Relaxed structures: F-43m ZnS(110) on Fm-3m RbH(100)

7 cells of ZnS(110) on 8 of RbH(100), with [1-1-1] along [01-3]; the film is strained by +4.2% and −4.5% in the plane and −0.4% along its normal. The learned potential PET-MAD placed the film on the substrate, for up to three pairs of terminations. DFT then relaxed up to 6 Å on each side of the interface, with the rest of the substrate held and the rest of the film rigid, and the same atoms of each slab alone.

The interface (56 H, 56 Rb, 70 S and 70 Zn atoms), relaxed in r2SCAN+rVV10:
252
Lattice="4.2148 8.4297 0 -12.6445 8.4297 0 0 0 51.2" pbc="T T F"
Rb -4.216 4.213 6.523
Rb -0.001 4.213 6.523
Rb -8.431 8.428 6.523
Rb -4.216 8.428 6.523
Rb -0.001 8.428 6.523
Rb 4.214 8.428 6.523
Rb -8.431 12.643 6.523
Rb -4.216 12.643 6.523
H -2.113 2.103 6.597
H -6.328 6.318 6.597
H -2.113 6.318 6.597
H 2.102 6.318 6.597
H -10.543 10.533 6.597
H -6.328 10.533 6.597
H -2.113 10.533 6.597
H -6.328 14.748 6.597
H -0.002 0.002 9.488
Rb -2.098 2.116 9.502
H -4.217 4.217 9.488
H -0.002 4.217 9.488
Rb -6.313 6.33 9.502
Rb -2.098 6.33 9.502
Rb 2.117 6.33 9.502
H -8.432 8.431 9.488
H -4.217 8.431 9.488
H -0.002 8.431 9.488
Rb -10.527 10.545 9.502
Rb -6.313 10.545 9.502
Rb -2.098 10.545 9.502
H -8.432 12.646 9.488
H -4.217 12.646 9.488
Rb -6.313 14.76 9.502
Rb 0 0 12.483
H -2.107 2.107 12.483
Rb -4.215 4.215 12.483
Rb 0 4.215 12.483
H -6.322 6.322 12.483
H -2.107 6.322 12.483
H 2.107 6.322 12.483
Rb -8.43 8.43 12.483
Rb -4.215 8.43 12.483
Rb 0 8.43 12.483
H -10.537 10.537 12.483
H -6.322 10.537 12.483
H -2.107 10.537 12.483
Rb -8.43 12.644 12.483
Rb -4.215 12.645 12.483
H -6.322 14.752 12.483
H 0 0 15.463
Rb -2.107 2.107 15.463
H -4.215 4.215 15.463
H 0 4.215 15.463
Rb -6.322 6.322 15.463
Rb -2.107 6.322 15.463
Rb 2.107 6.322 15.463
H -8.43 8.43 15.463
H -4.215 8.43 15.463
H 0 8.43 15.463
Rb -10.537 10.537 15.463
Rb -6.322 10.537 15.463
Rb -2.107 10.537 15.463
H -8.43 12.644 15.463
H -4.215 12.645 15.463
Rb -6.322 14.752 15.463
Rb 0 0 18.443
H -2.107 2.107 18.443
Rb -4.215 4.215 18.443
Rb 0 4.215 18.443
H -6.322 6.322 18.443
H -2.107 6.322 18.443
H 2.107 6.322 18.443
Rb -8.43 8.43 18.443
Rb -4.215 8.43 18.443
Rb 0 8.43 18.443
H -10.537 10.537 18.443
H -6.322 10.537 18.443
H -2.107 10.537 18.443
Rb -8.43 12.644 18.443
Rb -4.215 12.645 18.443
H -6.322 14.752 18.443
H -8.401 8.388 21.332
Rb -10.514 10.507 21.327
H -8.436 12.643 21.334
H -0.026 0.054 21.387
Rb -2.086 2.06 21.405
Rb -2.08 6.346 21.382
Rb 2.158 6.335 21.409
Rb -6.344 10.53 21.402
H -4.182 12.603 21.427
Rb -6.337 14.757 21.371
H -0.085 4.224 21.54
Rb -6.333 6.315 21.474
H -4.159 8.385 21.509
H 0.004 8.425 21.506
Rb -2.089 10.529 21.55
H -4.096 4.214 21.68
H -10.402 10.44 24.015
H 2.261 6.495 24.146
H -6.328 14.647 24.134
H -6.449 10.576 24.228
H -6.379 6.373 24.336
Rb -8.392 12.616 24.345
Rb -8.499 8.378 24.365
H -1.969 10.344 24.448
Rb -4.387 12.662 24.503
Rb 0.645 4.155 24.658
Rb -12.319 8.267 24.701
Rb -4.492 8.697 24.663
Rb -4.623 4.319 24.857
Rb 0.073 8.243 24.877
H -0.901 5.878 26.031
H -0.144 2.08 26.159
Zn -1.073 2.035 27.431
S -2.803 3.556 27.442
Zn -1.692 5.602 27.389
S -3.456 7.158 27.441
S -10.047 13.129 27.444
S -8.845 5.938 27.471
S 2.007 8.398 27.495
S -9.459 9.51 27.455
S -4.045 10.79 27.473
Zn 3.336 6.723 28.048
Zn -2.612 9.14 28.029
Zn -8.03 7.923 28.119
Zn -8.662 11.501 28.086
Zn -3.207 12.766 28.129
S 0.201 2.361 29.427
Zn -3.949 3.216 29.351
Zn 1.268 4.412 29.383
S -0.398 5.981 29.374
Zn -4.601 6.802 29.385
Zn 0.745 8.012 29.381
Zn -10.762 9.269 29.387
Zn -5.279 10.432 29.409
Zn -5.903 14.052 29.395
S -5.713 4.748 29.501
S -6.331 8.355 29.508
S -0.935 9.603 29.458
S -6.975 11.976 29.494
S -7.589 15.595 29.464
Zn -1.065 2.006 31.325
S -2.762 3.562 31.335
Zn -1.635 5.613 31.297
S -8.793 5.952 31.313
S -3.356 7.166 31.33
S 2.037 8.375 31.324
S -9.405 9.565 31.308
S -3.968 10.776 31.323
S -10.015 13.19 31.302
Zn -7.701 8.018 31.383
Zn -2.252 9.22 31.353
Zn -8.327 11.634 31.392
Zn -2.862 12.833 31.372
Zn -8.919 15.251 31.377
S 0.255 2.354 33.223
Zn -4.07 3.213 33.224
Zn 1.349 4.417 33.224
S -5.767 4.762 33.223
S -0.348 5.966 33.223
Zn -4.672 6.826 33.224
Zn 0.747 8.03 33.224
S -6.369 8.375 33.223
Zn -10.694 9.234 33.224
S -0.95 9.579 33.223
Zn -5.275 10.438 33.224
S -6.971 11.988 33.223
Zn -5.877 14.051 33.224
S -7.573 15.6 33.223
Zn -1.06 2.009 35.114
S -2.756 3.558 35.114
Zn -1.662 5.621 35.114
S -8.777 5.966 35.114
S -3.358 7.171 35.114
Zn -7.683 8.03 35.114
S 2.061 8.375 35.114
Zn -2.264 9.234 35.114
S -9.379 9.579 35.114
S -3.96 10.783 35.114
Zn -8.285 11.643 35.114
Zn -2.866 12.847 35.114
S -9.981 13.192 35.114
Zn -8.887 15.255 35.114
S 0.255 2.354 37.005
Zn -4.07 3.213 37.005
Zn 1.349 4.417 37.005
S -5.767 4.762 37.005
S -0.348 5.966 37.005
Zn -4.672 6.826 37.005
Zn 0.747 8.03 37.005
S -6.369 8.375 37.005
Zn -10.694 9.234 37.005
S -0.95 9.579 37.005
Zn -5.275 10.438 37.005
S -6.971 11.988 37.005
Zn -5.877 14.051 37.005
S -7.573 15.6 37.005
Zn -1.06 2.009 38.896
S -2.756 3.558 38.895
Zn -1.662 5.621 38.896
S -8.777 5.966 38.895
S -3.358 7.171 38.895
Zn -7.683 8.03 38.896
S 2.061 8.375 38.895
Zn -2.264 9.234 38.896
S -9.379 9.579 38.895
S -3.96 10.783 38.895
Zn -8.285 11.643 38.896
Zn -2.866 12.847 38.896
S -9.981 13.192 38.895
Zn -8.887 15.255 38.896
S 0.238 2.352 40.803
Zn -4.079 3.21 40.754
Zn 1.34 4.414 40.754
S -5.784 4.76 40.803
S -0.365 5.965 40.803
Zn -4.681 6.823 40.754
Zn 0.738 8.027 40.754
S -6.386 8.373 40.803
Zn -10.702 9.231 40.754
S -0.967 9.577 40.803
Zn -5.283 10.435 40.754
S -6.988 11.986 40.803
Zn -5.885 14.048 40.754
S -7.59 15.598 40.803
S -2.754 3.563 42.649
S -8.775 5.971 42.649
S -3.356 7.175 42.649
S 2.063 8.38 42.649
S -9.377 9.584 42.649
S -3.958 10.788 42.649
S -9.979 13.197 42.649
Zn -1.049 2.019 42.761
Zn -1.651 5.632 42.761
Zn -7.672 8.04 42.761
Zn -2.253 9.244 42.761
Zn -8.274 11.653 42.761
Zn -2.855 12.857 42.761
Zn -8.876 15.265 42.761
Zn -4.436 3.11 44.094
Zn 0.983 4.314 44.094
Zn -5.038 6.722 44.094
Zn 0.381 7.926 44.094
Zn -11.059 9.131 44.094
Zn -5.64 10.335 44.094
Zn -6.242 13.948 44.094
S 0.176 2.32 44.687
S -5.845 4.729 44.687
S -0.426 5.933 44.687
S -6.447 8.341 44.687
S -1.028 9.546 44.687
S -7.049 11.954 44.687
S -7.651 15.567 44.687

The strained slab of F-43m ZnS(110) alone (70 S and 70 Zn atoms), relaxed in r2SCAN+rVV10:
140
Lattice="4.2148 8.4297 0 -12.6445 8.4297 0 0 0 30.72" pbc="T T F"
S -2.828 3.513 6.734
S -8.848 5.923 6.732
S -3.429 7.127 6.732
S 1.988 8.332 6.733
S -9.451 9.535 6.734
S -4.032 10.74 6.732
S -10.055 13.148 6.732
Zn -1.42 1.893 7.324
Zn -2.023 5.505 7.325
Zn -8.043 7.914 7.325
Zn -2.626 9.12 7.324
Zn -8.646 11.529 7.325
Zn -3.227 12.732 7.325
Zn -9.249 15.14 7.325
Zn -4.053 3.21 8.659
Zn 1.366 4.415 8.658
Zn -4.654 6.824 8.658
Zn 0.764 8.028 8.658
Zn -10.676 9.232 8.659
Zn -5.256 10.436 8.658
Zn -5.859 14.048 8.659
S 0.263 2.345 8.772
S -5.756 4.754 8.772
S -0.339 5.958 8.771
S -6.359 8.367 8.772
S -0.941 9.571 8.771
S -6.961 11.979 8.772
S -7.563 15.591 8.772
S -2.766 3.545 10.619
S -8.786 5.953 10.619
S -3.368 7.158 10.619
S 2.051 8.362 10.619
S -9.39 9.566 10.618
S -3.97 10.77 10.619
S -9.991 13.178 10.619
Zn -1.063 1.994 10.664
Zn -1.665 5.607 10.663
Zn -7.686 8.015 10.664
Zn -2.267 9.22 10.664
Zn -8.287 11.628 10.664
Zn -2.868 12.832 10.664
Zn -8.89 15.241 10.664
S 0.264 2.344 12.525
Zn -4.06 3.203 12.525
Zn 1.359 4.407 12.525
S -5.757 4.752 12.525
S -0.338 5.957 12.525
Zn -4.662 6.816 12.525
Zn 0.757 8.02 12.525
S -6.359 8.365 12.525
Zn -10.684 9.224 12.525
S -0.94 9.569 12.525
Zn -5.265 10.428 12.525
S -6.961 11.978 12.525
Zn -5.867 14.041 12.525
S -7.563 15.59 12.525
Zn -1.05 1.999 14.416
S -2.746 3.548 14.415
Zn -1.652 5.611 14.416
S -8.767 5.957 14.415
S -3.348 7.161 14.415
Zn -7.673 8.02 14.416
S 2.071 8.365 14.415
Zn -2.254 9.224 14.416
S -9.369 9.569 14.415
S -3.95 10.774 14.415
Zn -8.275 11.633 14.416
Zn -2.856 12.837 14.416
S -9.972 13.182 14.415
Zn -8.877 15.245 14.416
S 0.264 2.344 16.306
Zn -4.06 3.203 16.306
Zn 1.359 4.407 16.306
S -5.757 4.752 16.306
S -0.338 5.957 16.306
Zn -4.662 6.816 16.306
Zn 0.757 8.02 16.306
S -6.359 8.365 16.306
Zn -10.684 9.224 16.306
S -0.94 9.569 16.306
Zn -5.265 10.428 16.306
S -6.961 11.978 16.306
Zn -5.867 14.041 16.306
S -7.563 15.59 16.306
Zn -1.05 1.999 18.197
S -2.746 3.548 18.196
Zn -1.652 5.611 18.197
S -8.767 5.957 18.196
S -3.348 7.161 18.196
Zn -7.673 8.02 18.197
S 2.071 8.365 18.196
Zn -2.254 9.224 18.197
S -9.369 9.569 18.196
S -3.95 10.774 18.196
Zn -8.275 11.633 18.197
Zn -2.856 12.837 18.197
S -9.972 13.182 18.196
Zn -8.877 15.245 18.197
S 0.247 2.342 20.104
Zn -4.069 3.2 20.056
Zn 1.35 4.404 20.056
S -5.774 4.75 20.104
S -0.355 5.955 20.104
Zn -4.671 6.813 20.056
Zn 0.748 8.017 20.056
S -6.376 8.363 20.104
Zn -10.692 9.221 20.056
S -0.957 9.568 20.104
Zn -5.273 10.425 20.056
S -6.978 11.976 20.104
Zn -5.875 14.038 20.056
S -7.58 15.589 20.104
S -2.744 3.553 21.95
S -8.765 5.961 21.95
S -3.346 7.166 21.95
S 2.073 8.37 21.95
S -9.367 9.574 21.95
S -3.948 10.778 21.95
S -9.969 13.187 21.95
Zn -1.039 2.009 22.063
Zn -1.641 5.622 22.063
Zn -7.662 8.03 22.063
Zn -2.243 9.234 22.063
Zn -8.264 11.643 22.063
Zn -2.845 12.847 22.063
Zn -8.867 15.256 22.063
Zn -4.426 3.1 23.395
Zn 0.993 4.304 23.395
Zn -5.028 6.713 23.395
Zn 0.391 7.917 23.395
Zn -11.049 9.121 23.395
Zn -5.63 10.325 23.395
Zn -6.232 13.938 23.395
S 0.186 2.31 23.988
S -5.835 4.719 23.988
S -0.416 5.923 23.988
S -6.437 8.332 23.988
S -1.018 9.536 23.988
S -7.039 11.944 23.988
S -7.641 15.557 23.988
